Relaxed surfaces of Ce3MgIr8 (R3m)

Miller indices refer to the conventional cell with roughly a = 5.4 Å, c = 26.2 Å. A slab's termination, or an adsorbate's site, needn't be the most stable one. Unless it was free, the lattice is the bulk crystal's, which may come from another functional.

A (0001) slab (3 Ce, 8 Ir and 1 Mg atoms), relaxed in RPBE with the first 3 atoms held:
12
Lattice="5.3839 0 0 -2.692 4.6626 0 0 0 23.7176" pbc="T T F"
Mg 0 0 11.048
Ir 0 3.108 11.523
Ce 2.692 1.554 12.01
Ce 0 0 8
Ir 2.692 0.019 9.371
Ir 1.362 2.322 9.371
Ir 4.022 2.322 9.371
Ir 0 1.55 13.677
Ir -1.349 3.887 13.677
Ir 1.349 3.887 13.677
Ce 2.692 1.554 15.418
Ir 0 0 15.818

A (0001) slab (3 Ce, 8 Ir and 1 Mg atoms), relaxed in RPBE with the first 7 atoms held:
12
Lattice="5.3839 0 0 -2.692 4.6626 0 0 0 23.7176" pbc="T T F"
Ir 0 0 6.649
Ce 2.692 1.554 7.05
Ir 0 1.55 8.79
Ir -1.349 3.887 8.79
Ir 1.349 3.887 8.79
Ce 2.692 1.554 10.457
Ir 0 3.108 10.944
Mg 0 0 11.239
Ir 2.692 0.02 13.08
Ir 1.364 2.321 13.08
Ir 4.02 2.321 13.08
Ce 0 0 14.392

A (0001) slab with CO added as an adsorbate (1 C, 3 Ce, 8 Ir, 1 Mg and 1 O atoms), relaxed in RPBE with the first 7 atoms held:
14
Lattice="5.3839 0 0 -2.692 4.6626 0 0 0 23.7176" pbc="T T F"
Ce 0 0 6.75
Ir 2.692 0.019 8.121
Ir 1.362 2.322 8.121
Ir 4.022 2.322 8.121
Mg 0 0 9.798
Ir 0 3.108 10.273
Ce 2.692 1.554 10.76
Ir 0 1.552 12.416
Ir -1.353 3.893 12.409
Ir 1.353 3.893 12.409
Ce 2.692 1.561 14.225
Ir 0 0 14.636
C 2.692 4.654 16.492
O 2.692 4.65 17.667

A (10-11) slab (9 Ce, 24 Ir and 3 Mg atoms), relaxed in r2SCAN with the first 12 atoms held:
36
Lattice="5.3246 0 0 -2.6623 8.8278 0 0 0 28.3452" pbc="T T F"
Ce 2.662 4.035 12.331
Ir 0 2.457 12.614
Ir -1.336 6.907 12.601
Ir 1.336 6.907 12.601
Ce 2.662 0.801 12.903
Ir 0 4.881 13.742
Mg 0 0.135 14.581
Ir 1.328 2.857 14.878
Ir 3.997 2.857 14.878
Ir 0 7.31 14.88
Ce 2.662 5.786 15.143
Ir 2.662 0.858 16.014
Ce 0 3.455 7.829
Ir 2.662 1.414 8.161
Ir -1.252 6.18 8.24
Ir 1.252 6.18 8.24
Ce 2.662 8.695 8.323
Ir 2.662 4.022 8.994
Mg 0 8.134 10.086
Ir 1.34 2.105 10.326
Ir 3.985 2.105 10.326
Ir 2.662 6.345 10.422
Ce 0 4.975 10.695
Ir 0 0.023 11.345
Ce 0 4.821 16.834
Ir 2.662 3.284 17.142
Ir -1.31 7.655 17.133
Ir 1.31 7.655 17.133
Ce 0 1.553 17.479
Ir 2.662 5.791 18.486
Ir 1.286 3.761 19.294
Ir 4.038 3.761 19.294
Ir 2.662 8.287 19.328
Mg 2.662 1.303 19.648
Ce 0 6.558 19.684
Ir 0 1.734 20.247

A (11-20) slab (12 Ce, 32 Ir and 4 Mg atoms), relaxed in r2SCAN:
48
Lattice="9.2205 0 0 -3.0749 8.6949 0 0 0 26.2394" pbc="T T F"
Ir 5.726 2.564 8.25
Ir -0.229 6.733 8.259
Mg 8.045 0.962 8.797
Ce 4.782 0.23 9.016
Ce 1.714 5.355 8.956
Ce 7.57 4.278 9.158
Ir 1.65 0.483 9.297
Ir 3.13 2.672 9.323
Ir 4.558 4.975 9.277
Ir 6.201 7.045 9.276
Ir 0.68 2.728 10.236
Ir 3.82 7.277 10.216
Ir -0.905 7.083 10.74
Ir 5.318 2.967 10.781
Ce 9.118 0.067 11.725
Ir 0.097 4.897 11.713
Ir 1.543 7.148 11.658
Ir 6.09 0.683 11.794
Ce 3.078 1.097 11.837
Ce 3.149 4.465 11.843
Mg 6.167 5.56 11.825
Ir 7.676 2.843 11.891
Ir 0.856 2.653 12.944
Ir 3.93 7.124 12.874
Ir -0.682 7 13.296
Ir 5.467 2.776 13.365
Ir 6.139 7.19 14.349
Ce 4.686 0.117 14.397
Mg 7.705 1.213 14.414
Ir 4.553 5.031 14.445
Ce 1.54 5.445 14.402
Ir 1.634 0.55 14.527
Ce 7.581 4.415 14.515
Ir 3.08 2.801 14.581
Ir 0.632 2.735 15.5
Ir 3.781 7.314 15.459
Ir 5.358 2.929 16.024
Ir -0.858 7.075 16.003
Ir 0.113 4.83 16.942
Ir 1.593 7.02 16.916
Ir 6.096 0.628 16.962
Ir 7.739 2.697 16.964
Ce 6.033 8.625 17.082
Ce 3.245 4.578 17.224
Ce 3.251 1.007 17.283
Mg 6.508 5.31 17.443
Ir 1.309 2.385 17.98
Ir 4.188 6.912 17.989

A (10-14) slab (9 Ce, 24 Ir and 3 Mg atoms), relaxed in r2SCAN with the first 14 atoms held:
36
Lattice="5.3246 0 0 0 10.6475 0 0 0 26.7745" pbc="T T F"
Ce 2.662 8.126 11.455
Ce 2.662 2.661 11.555
Ir 1.326 0.07 12.442
Ir 3.999 0.07 12.442
Ir 1.328 5.364 12.465
Ir 3.997 5.364 12.465
Mg 0 2.775 13.357
Ce 0 8.005 13.423
Ir 2.662 1.407 14.332
Ir 2.662 4.04 14.345
Ir 2.662 9.372 14.339
Ir 2.662 6.699 14.352
Ce 0 0.141 15.22
Ce 0 5.324 15.32
Ce 0 0.137 7.989
Ir 1.404 2.46 8.806
Ir 3.921 2.46 8.806
Ir 1.409 8.319 8.808
Ir 3.916 8.319 8.808
Ce 2.662 5.351 9.424
Mg 2.662 0.087 9.778
Ir 0 4.058 10.443
Ir 0 6.696 10.402
Ir 0 1.419 10.736
Ir 0 9.369 10.709
Ir 1.338 2.692 16.162
Ir 3.986 2.692 16.162
Ir 1.33 8.039 16.196
Ir 3.995 8.039 16.196
Mg 2.662 5.972 17.466
Ce 2.662 10.161 17.485
Ir 0 4.203 17.927
Ir 0 6.661 17.914
Ir 0 9.575 17.939
Ir 0 1.435 18.084
Ce 2.662 2.808 18.67

A (11-29) slab (18 Ce, 48 Ir and 6 Mg atoms), relaxed in r2SCAN with the first 29 atoms held:
72
Lattice="9.2226 0 0 -1.5371 11.805 0 0 0 26.9047" pbc="T T F"
Ir 6.148 5.648 11.273
Ce 0 6.125 11.711
Ir 3.07 2.234 11.751
Ir 2.309 8.161 11.78
Ir 6.92 8.168 11.773
Mg 4.611 10.302 11.933
Ir 7.685 10.642 12.246
Ce 1.537 11 12.574
Ir 0.771 1.336 12.729
Ir 5.382 1.331 12.734
Ce 7.685 3.414 12.836
Ir 4.605 7.264 12.757
Ir 1.537 3.847 13.233
Ir 7.681 0.433 13.712
Ce 4.611 4.324 13.671
Ir 2.309 6.366 13.733
Ir 6.92 6.359 13.741
Mg 0 8.501 13.894
Ir 3.074 8.841 14.206
Ce 6.148 9.198 14.535
Ir -0.006 5.462 14.717
Ir -0.766 11.335 14.695
Ir 3.845 11.34 14.689
Ce 3.074 1.613 14.796
Ir 6.148 2.046 15.194
Ce 0 2.522 15.632
Ir 2.309 4.558 15.701
Ir 6.92 4.565 15.694
Ir 1.533 10.436 15.672
Ir 3.73 0.435 8.057
Ce 0.113 9.727 8.087
Mg 6.145 2.043 8.17
Ce 2.79 2.694 8.184
Ir 3.08 5.8 8.193
Ir 7.167 11.717 8.195
Ir 0.072 2.288 8.503
Ce 7.566 6.494 8.797
Ir 5.289 4.928 8.854
Ir 0.745 4.981 8.924
Ir 4.692 10.988 8.956
Ir 1.361 7.478 9.266
Ce 4.438 8.068 9.531
Ir 7.661 3.894 9.683
Ir 6.809 9.765 9.804
Ir 2.304 10.053 9.77
Mg 1.609 0.421 10.054
Ir 4.692 0.635 10.428
Ce 7.746 0.947 10.681
Ir 0.791 3.194 10.818
Ir 5.354 3.151 10.811
Ce 3.108 5.176 10.873
Ir -0.014 9.114 10.864
Mg 4.597 6.719 15.853
Ir 7.627 7.113 16.028
Ce 1.461 7.287 16.534
Ir 3.918 9.489 16.513
Ir 4.667 3.804 16.796
Ir -0.781 9.514 16.756
Ir 1.629 0.292 17.171
Ce 6.289 11.406 17.286
Ir 2.337 2.778 17.577
Ir 7.048 2.759 17.586
Ir 6.09 8.515 17.593
Ce 4.643 1.16 17.901
Ir 3.144 5.496 17.982
Ir -0.007 1.907 18.353
Ce 6.432 5.617 18.444
Ir -0.82 7.157 18.506
Ir 3.71 7.858 18.472
Mg 0.56 4.703 18.567
Ce 1.297 10.023 18.576
Ir 3.768 10.583 18.912

A (0001) slab (12 Ce, 32 Ir and 4 Mg atoms), relaxed in r2SCAN with the first 26 atoms held:
48
Lattice="5.3246 0 0 0 9.2226 0 0 0 32.9658" pbc="T T F"
Ir 2.662 1.537 12.126
Ir 0 6.148 12.126
Ce 0 0 12.611
Ce 2.662 4.611 12.611
Ir 1.328 2.308 14.292
Ir 3.997 2.308 14.292
Ir 0 4.607 14.292
Ir 1.335 6.919 14.292
Ir 3.99 6.919 14.292
Ir 2.662 9.218 14.292
Ce 0 0 15.895
Ce 2.662 4.611 15.895
Ir 0 3.074 16.483
Ir 2.662 7.685 16.483
Ce 2.662 1.537 17.13
Ce 0 6.148 17.13
Ir 0 1.531 18.677
Ir 1.336 3.846 18.677
Ir 3.988 3.846 18.677
Ir 2.662 6.143 18.677
Ir 1.326 8.457 18.677
Ir 3.999 8.457 18.677
Mg 2.662 1.537 20.357
Mg 0 6.148 20.357
Ir 0 0 20.819
Ir 2.662 4.611 20.819
Ir 0 0.126 7.879
Ce 2.662 7.872 8.442
Ce 0 2.744 8.496
Ir 0 7.527 9.874
Ir 2.662 2.999 9.958
Ir 1.348 0.647 10.089
Ir 3.976 0.647 10.089
Ir 1.372 5.282 10.056
Ir 3.952 5.282 10.056
Mg 0 3.097 11.685
Mg 2.662 7.643 11.66
Ce 0 3.136 21.269
Ce 2.662 7.692 21.273
Ir 1.337 0.926 22.842
Ir 3.988 0.926 22.842
Ir 1.291 5.532 22.886
Ir 4.033 5.532 22.886
Ir 2.662 3.271 23.123
Ir 0 7.803 23.061
Ce 0 2.883 24.555
Ce 2.662 8.127 24.558
Ir 2.662 1.388 25.095

A (01-15) slab (9 Ce, 24 Ir and 3 Mg atoms), relaxed in r2SCAN with the first 14 atoms held:
36
Lattice="5.3246 0 0 2.6623 11.6032 0 0 0 25.6814" pbc="T T F"
Ir 2.662 4.321 10.982
Mg 2.662 9.259 11.245
Ir 5.325 0.641 11.837
Ir 3.999 6.476 11.857
Ir 6.651 6.476 11.857
Ce 5.325 3.788 12.563
Ir 5.325 8.588 12.702
Ce 2.662 1.845 12.896
Ir 2.662 4.943 13.591
Ir 3.99 10.721 13.56
Ir 6.659 10.721 13.56
Ce 2.662 7.933 14.175
Ir 5.325 1.267 14.437
Mg 5.325 6.205 14.699
Mg 2.662 0.588 8.13
Ir 2.662 4.018 8.443
Ir 4.007 9.574 8.702
Ir 6.643 9.574 8.702
Ce 5.325 4.397 9.045
Ce 2.662 6.84 9.133
Ir 5.325 0.015 9.365
Ir 5.325 7.814 10.021
Ir 1.356 2.15 10.083
Ir 3.969 2.15 10.083
Ce 5.325 10.908 10.852
Ir 5.325 9.089 15.184
Ir 1.314 3.434 15.344
Ir 4.01 3.434 15.344
Ir 2.662 5.592 16.123
Ce 2.662 0.879 16.264
Ce 2.662 10.321 16.812
Ir 4.002 7.636 16.911
Ir 6.647 7.636 16.911
Ir 5.325 1.55 16.976
Ce 5.325 5.022 17.462
Ir 5.325 10.036 17.601
